Relaxed point defects in GaCuCl4 (C2221)

Each is one defect in a periodic cell, named by the atoms that it adds and removes. Nearby atoms may have rearranged, and its site needn't be the most stable one. Unless it was free, the lattice is the bulk crystal's, which may come from another functional.

One Cl vacancy (Cl31Cu8Ga8, charge +1), loosely relaxed in r2SCAN:
47
Lattice="0 8.7455 -7.9162 0 8.7455 7.9162 8.8379 0 -7.9162" pbc="T T T"
Cu 8.716 10.217 -13.853
Cl 6.966 8.695 -13.683
Ga 5.834 8.724 -11.807
Cl 7.04 8.783 -9.986
Cl 8.694 2.554 -7.94
Ga 7.44 4.366 -7.898
Cl 8.745 6.141 -7.866
Cl 3.998 6.676 -7.877
Ga 2.087 7.69 -7.831
Ga 7.575 13.143 -7.824
Cl 6.277 4.291 -6.028
Cl 1.737 8.729 -5.976
Cl 6.418 13.419 -6.029
Cu 4.44 5.66 -5.862
Cl 2.719 13.022 -5.877
Cu 4.34 14.68 -5.901
Cl 7.013 8.768 -5.847
Cl 2.591 4.227 -5.673
Ga 1.46 13.095 -4.08
Cl 4.489 6.99 -4.001
Ga 5.771 8.787 -4.038
Cl 4.544 10.607 -4.026
Cl 0.144 11.329 -3.975
Cl 4.5 1.756 -3.909
Cl 0.178 6.134 -3.872
Cl 4.521 15.699 -3.878
Ga 1.415 4.32 -3.823
Cu 4.692 3.454 -2.501
Cu 8.771 7.454 -2.442
Cl 6.954 8.774 -2.179
Cl 2.597 13.149 -2.211
Cl 2.697 4.4 -2.025
Cu 4.439 11.687 -2.007
Cu 0.031 7.305 -1.907
Cl 6.488 4.592 -1.81
Cl 1.811 8.815 -1.802
Cl 6.219 13.199 -1.797
Cl 0.137 15.051 -0.251
Cl 4.312 6.99 -0.008
Ga 3.042 8.794 0.009
Cl 4.319 10.588 -0.011
Cl 0.002 11.385 0.124
Cl 1.88 8.762 1.875
Cu 0.049 10.179 2.108
Cl 0.189 6.153 3.687
Cl 0.141 11.269 4.122
Cl 1.79 8.777 6.154

One Cl vacancy (Cl31Cu8Ga8, charge -1), loosely relaxed in r2SCAN:
47
Lattice="0 8.7455 -7.9162 0 8.7455 7.9162 8.8379 0 -7.9162" pbc="T T T"
Cl 7.316 8.657 -13.634
Ga 6.001 8.789 -11.885
Cl 7.072 8.735 -9.97
Cl 8.757 14.916 -8.01
Cl 8.476 2.593 -7.947
Ga 7.347 4.448 -7.947
Cl 8.767 6.154 -7.937
Cl 8.707 11.328 -7.896
Ga 7.448 13.149 -7.919
Cl 4.193 10.502 -7.833
Cl 3.661 7.101 -7.721
Ga 2.31 9.047 -7.53
Cu 0.601 9.815 -6.181
Cl 6.133 4.58 -6.128
Cl 6.339 13.2 -6.016
Cu 4.195 5.922 -5.929
Cu 8.761 10.167 -5.912
Cu 4.546 14.663 -5.945
Cl 7.007 8.632 -5.812
Cl 2.694 13.203 -5.823
Cl 2.61 4.161 -5.733
Cl 0.341 11.136 -4.227
Cl 4.823 1.903 -4.034
Cl 0.296 6.206 -4.002
Ga 5.808 8.692 -3.972
Cl 4.588 10.537 -4.003
Cl 8.793 11.358 -3.955
Ga 1.454 13.03 -4.029
Cl 4.585 15.837 -3.995
Ga 1.392 4.285 -3.926
Cl 4.466 6.948 -3.886
Cl 7.035 8.687 -2.169
Cl 2.589 13.061 -2.153
Cl 2.574 4.234 -2.093
Cu 0.038 7.265 -2.009
Cu 4.488 11.672 -2.017
Cu 4.344 2.633 -1.944
Cl 6.148 13.315 -1.877
Cl 6.156 4.334 -1.75
Cl 1.83 8.821 -1.801
Cl 4.299 6.989 -0.03
Ga 3.039 8.796 0.023
Cl 4.371 10.558 -0.012
Cl 1.849 8.8 1.866
Cl 0.046 5.976 3.989
Cu 0.236 7.369 5.851
Cl 1.839 8.91 5.957

One interstitial Cl atom (Cl33Cu8Ga8, charge -1), relaxed in r2SCAN:
49
Lattice="0 8.7455 -7.9162 0 8.7455 7.9162 8.8379 0 -7.9162" pbc="T T T"
Cu 8.643 10.253 -14.1
Cl 6.859 8.724 -13.777
Ga 5.711 8.782 -11.917
Cl 6.923 8.848 -10.083
Cu 8.831 7.51 -9.895
Cl 6.336 12.753 -9.783
Cl 3.732 6.63 -8.551
Cl 4.083 10.559 -8.068
Cl 8.671 2.785 -8.043
Ga 7.402 4.574 -7.961
Ga 2.964 8.612 -7.999
Cl 8.714 14.755 -8.018
Cl 8.713 6.347 -7.925
Ga 7.457 12.965 -7.93
Cl 8.758 11.185 -7.774
Cl 1.344 8.6 -6.464
Cl 6.195 4.516 -6.139
Cl 6.234 13.059 -6.103
Cu 4.417 5.988 -5.98
Cl 4.477 8.211 -5.99
Cu 4.419 14.527 -5.936
Cl 2.647 4.509 -5.738
Cl 2.642 13.002 -5.749
Cl 7.56 8.545 -5.354
Cl 4.465 1.854 -4.084
Cl 0.016 11.221 -4.119
Cl 0.149 6.37 -3.958
Cl 4.479 15.703 -3.982
Ga 1.433 4.579 -3.921
Ga 5.9 8.593 -3.868
Ga 1.395 12.941 -3.938
Cl 4.798 10.543 -3.831
Cl 5.013 6.659 -3.358
Cu 4.211 2.915 -2.105
Cl 2.607 4.572 -2.073
Cl 2.491 12.67 -2.076
Cl 7.091 8.873 -1.945
Cu 4.641 11.653 -1.881
Cl 6.214 13.344 -1.885
Cl 1.897 8.866 -1.776
Cl 4.316 6.933 0.016
Ga 3.127 8.785 0.043
Cl 4.424 10.568 0.099
Cl 2.003 8.768 1.919
Cu 0.187 10.255 2.217
Cl 0.215 6.033 4.064
Cl 0.13 11.558 4.058
Cu 0.032 7.402 5.95
Cl 1.744 8.944 5.932

One interstitial Cu atom (Cl32Cu9Ga8, charge +1), relaxed in r2SCAN:
49
Lattice="0 8.7455 -7.9162 0 8.7455 7.9162 8.8379 0 -7.9162" pbc="T T T"
Cu 8.745 10.205 -13.869
Cl 6.996 8.68 -13.701
Ga 5.825 8.723 -11.847
Cl 7.02 8.744 -10.015
Cu 8.837 7.26 -9.903
Ga 7.491 13.118 -7.958
Cl 8.692 2.558 -7.947
Ga 7.442 4.374 -7.918
Cl 8.729 6.16 -7.899
Cl 4.291 6.955 -7.906
Ga 2.964 8.691 -7.857
Cl 4.315 10.533 -7.919
Cl 8.709 11.301 -7.94
Cl 8.737 14.923 -7.9
Cl 6.237 4.33 -6.086
Cl 6.281 13.156 -6.05
Cl 1.832 8.804 -6.003
Cu 4.446 11.71 -5.951
Cu 4.409 5.761 -5.945
Cl 7.011 8.774 -5.863
Cu 4.404 14.736 -5.943
Cl 2.609 4.293 -5.784
Cl 2.561 13.125 -5.81
Cl 4.522 1.755 -3.961
Ga 1.398 4.365 -3.957
Cl 0.146 6.175 -3.992
Cl 4.516 6.963 -3.985
Ga 5.869 8.682 -4.014
Cl 4.546 10.542 -3.963
Cl 0.087 11.317 -3.952
Ga 1.34 13.111 -3.914
Cl 4.538 15.663 -3.903
Cl 7.024 8.776 -2.168
Cu 4.381 2.973 -2.054
Cl 2.575 4.397 -2.101
Cl 2.604 13.125 -2.134
Cu 4.466 11.728 -1.915
Cl 6.254 13.178 -1.851
Cl 6.214 4.41 -1.811
Cl 1.801 8.774 -1.846
Cl 4.263 6.907 -0.068
Ga 3.012 8.737 -0.027
Cl 4.355 10.486 -0.019
Cl 1.854 8.719 1.836
Cu 0.078 10.21 1.983
Cl 0.132 6.196 3.94
Cl 0.106 11.321 3.972
Cu 0.013 7.311 5.94
Cl 1.809 8.809 6.131

One interstitial Ga atom (Cl32Cu8Ga9, charge +3), loosely relaxed in r2SCAN:
49
Lattice="0 8.7455 -7.9162 0 8.7455 7.9162 8.8379 0 -7.9162" pbc="T T T"
Cl 7.054 8.608 -13.633
Ga 5.867 8.642 -11.777
Cl 8.807 11.283 -11.774
Cl 7.014 8.621 -9.938
Cl 6.324 4.634 -9.761
Cl 4.547 10.51 -8.148
Cl 8.533 11.164 -8.018
Ga 7.358 12.984 -8.031
Cl 8.612 2.592 -7.904
Ga 7.517 4.516 -7.914
Ga 3.072 8.652 -7.927
Cl 4.253 6.87 -7.835
Cl 8.588 14.777 -7.77
Cl 5.927 12.875 -6.212
Cl 6.335 4.463 -6.05
Ga 4.128 11.242 -5.987
Cu 8.103 1.846 -5.863
Cl 7.019 8.678 -5.861
Cl 2.432 9.433 -5.919
Cl 2.633 4.12 -5.786
Cu 4.341 5.63 -5.833
Cl 2.597 12.912 -5.738
Cl 4.514 1.629 -4.002
Ga 1.373 4.317 -3.992
Cl 0.31 6.241 -4.04
Cl 4.361 7.013 -3.997
Ga 5.967 8.472 -3.995
Cl 8.79 11.373 -4.004
Cl 4.845 10.656 -3.894
Cl 4.544 15.579 -3.885
Ga 1.306 12.997 -3.759
Cu 4.463 3.12 -2.351
Cl 2.519 4.267 -2.104
Cl 7.036 8.603 -2.127
Cl 6.232 4.512 -1.965
Cu 0.133 7.28 -2.012
Cl 2.585 12.979 -2.006
Cu 8.792 7.071 -1.885
Cl 1.804 8.956 -1.945
Cu 4.627 11.913 -1.701
Cl 4.121 6.907 -0.207
Ga 3.003 8.854 -0.138
Cl 0.088 6.194 0.006
Cl 4.553 10.427 -0.047
Cl 1.887 8.836 1.753
Cu 4.337 6.836 1.91
Cu 0.077 10.247 1.949
Cl 0.343 6.197 3.955
Cl 1.654 8.78 6.313

Cu in place of one Ga atom (Cl32Cu9Ga7, charge -2), loosely relaxed in r2SCAN:
48
Lattice="0 8.7455 -7.9162 0 8.7455 7.9162 8.8379 0 -7.9162" pbc="T T T"
Cl 7.016 8.723 -13.611
Ga 5.766 8.774 -11.819
Cl 6.959 8.746 -9.974
Cu 8.712 7.242 -9.886
Cl 4.46 6.798 -8.087
Cl 8.63 11.374 -7.953
Ga 7.406 13.231 -7.963
Cl 8.785 14.946 -8.007
Cl 8.711 2.513 -7.867
Ga 7.405 4.281 -7.884
Cl 8.689 6.1 -7.905
Cu 3.243 8.734 -7.898
Cl 4.531 10.657 -7.763
Cl 6.204 4.289 -6.074
Cu 4.352 5.983 -6.074
Cl 1.913 8.577 -5.996
Cu 0.285 10.025 -5.979
Cu 8.677 10.243 -5.97
Cl 6.329 13.312 -6.037
Cu 4.383 14.583 -5.883
Cl 2.581 4.367 -5.78
Cl 6.994 8.662 -5.847
Cl 2.632 13.052 -5.765
Ga 1.374 4.363 -3.961
Cl 0.101 6.17 -3.956
Cl 4.537 6.876 -3.985
Ga 5.79 8.685 -4.011
Cl 4.517 10.488 -4.019
Cl 0.081 11.341 -4.008
Ga 1.386 13.103 -3.954
Cl 4.59 1.888 -3.937
Cl 4.428 15.759 -3.933
Cl 7.013 8.705 -2.201
Cl 2.543 4.324 -2.114
Cl 2.61 13.087 -2.128
Cu 4.422 11.625 -2.049
Cl 1.923 0.25 -1.901
Cl 6.3 12.998 -1.876
Cu 4.276 2.733 -1.846
Cl 6.169 4.499 -1.826
Cl 1.732 8.753 -1.826
Cl 4.172 6.931 0.005
Ga 2.934 8.751 0
Cl 4.269 10.505 -0.034
Cl 1.754 8.812 1.84
Cl 0.032 11.35 3.923
Cl 0.17 6.18 3.994
Cu 0.335 7.508 5.966

Ga in place of one Cu atom (Cl32Cu7Ga9, charge +2), relaxed in r2SCAN:
48
Lattice="0 8.7455 -7.9162 0 8.7455 7.9162 8.8379 0 -7.9162" pbc="T T T"
Ga 8.83 10.178 -13.855
Cl 7.076 8.8 -13.746
Ga 5.785 8.777 -11.724
Cl 7.115 8.771 -10.027
Ga 3.055 8.78 -8.066
Ga 7.3 4.56 -7.884
Cl 8.776 6.148 -7.921
Cl 4.302 10.549 -7.931
Cl 8.72 11.285 -7.932
Ga 7.47 13.09 -7.909
Cl 8.753 14.895 -7.901
Cl 8.744 2.57 -7.822
Cl 4.131 6.906 -7.836
Cl 6.264 13.054 -6.079
Cu 4.549 14.58 -6.091
Cl 6.207 4.402 -6.03
Cl 1.778 8.846 -6.03
Cu 8.837 10.161 -5.94
Cl 2.585 4.259 -5.779
Cu 4.284 5.807 -5.787
Cl 7.031 8.649 -5.788
Cl 2.651 13.117 -5.819
Cl 0.047 11.33 -4.065
Cl 4.58 1.827 -3.962
Ga 1.364 4.324 -3.96
Cl 0.123 6.159 -3.984
Ga 5.819 8.748 -3.973
Cl 4.574 10.573 -4.033
Ga 1.532 13.289 -3.982
Cl 4.668 15.672 -4.038
Cl 4.475 6.996 -3.886
Cl 2.547 4.377 -2.105
Cl 6.983 8.8 -2.106
Cl 2.537 12.993 -2.1
Cu 4.429 3.042 -1.982
Cu 0.163 7.271 -1.991
Cu 8.675 7.255 -1.983
Cu 4.401 11.518 -1.989
Cl 6.279 4.421 -1.842
Cl 1.835 8.839 -1.839
Cl 6.269 13.018 -1.834
Cl 4.308 6.97 -0.095
Ga 3.014 8.757 0.018
Cl 4.305 10.55 0.059
Cl 1.823 8.683 1.847
Cl 0.087 6.159 3.943
Cl 0.071 11.295 3.97
Cl 1.705 8.795 6.086
